Relaxed point defects in Ba6Ag5 (C2/m)

Each is one defect in a periodic cell, named by the atoms that it adds and removes. Nearby atoms may have rearranged, and its site needn't be the most stable one. Unless it was free, the lattice is the bulk crystal's, which may come from another functional.

One Ba vacancy (Ag30Ba35, net moment 0.4 μB), relaxed in r2SCAN:
65
Lattice="-8.019 6.9832 -0.0735 -8.019 -6.9832 -0.0735 -21.973 0 22.9127" pbc="T T T"
Ag -9.449 -2.331 0.403
Ag -9.449 2.331 0.403
Ag -1.424 0 0.48
Ba -11.704 -4.663 1.781
Ba -11.709 0 1.788
Ba -11.704 4.663 1.781
Ba -7.456 -4.66 1.995
Ba -7.462 0 1.973
Ba -7.456 4.66 1.995
Ag -17.737 0 3.326
Ag -9.747 -2.354 3.376
Ag -9.747 2.354 3.376
Ag -12.565 -2.35 4.294
Ag -4.567 0 4.319
Ag -12.565 2.35 4.294
Ba -14.891 -4.631 5.588
Ba -14.838 0 5.63
Ba -14.891 4.631 5.588
Ba -18.624 -2.267 5.917
Ba -10.622 0 5.89
Ba -18.624 2.267 5.917
Ag -21.089 0 7.039
Ag -12.874 -2.329 7.283
Ag -12.874 2.329 7.283
Ag -15.696 -2.465 8.028
Ag -23.816 0 8.003
Ag -15.696 2.465 8.028
Ba -18.022 -4.708 9.416
Ba -18.022 4.708 9.416
Ba -21.716 -2.257 9.637
Ba -21.716 2.257 9.637
Ba -14.011 0 9.755
Ba -24.183 0 12.986
Ba -16.197 -2.412 13.058
Ba -16.197 2.412 13.058
Ba -19.979 0 13.333
Ba -20.027 -4.693 13.388
Ba -20.027 4.693 13.388
Ag -22.235 -2.304 14.702
Ag -14.294 0 14.702
Ag -22.235 2.304 14.702
Ag -25.12 -2.315 15.516
Ag -17.12 0 15.519
Ag -25.12 2.315 15.516
Ba -27.423 0 16.93
Ba -19.391 -2.313 16.973
Ba -19.391 2.313 16.973
Ba -23.17 -4.661 17.109
Ba -23.168 0 17.139
Ba -23.17 4.661 17.109
Ag -33.442 0 18.422
Ag -25.432 -2.338 18.513
Ag -25.432 2.338 18.513
Ag -28.276 -2.334 19.43
Ag -28.276 2.334 19.43
Ag -20.251 0 19.511
Ba -30.558 -4.652 20.793
Ba -30.558 0 20.785
Ba -30.558 4.652 20.793
Ba -26.288 -4.658 21.024
Ba -26.289 0 21.024
Ba -26.288 4.658 21.024
Ag -36.583 0 22.318
Ag -28.563 -2.327 22.387
Ag -28.563 2.327 22.387
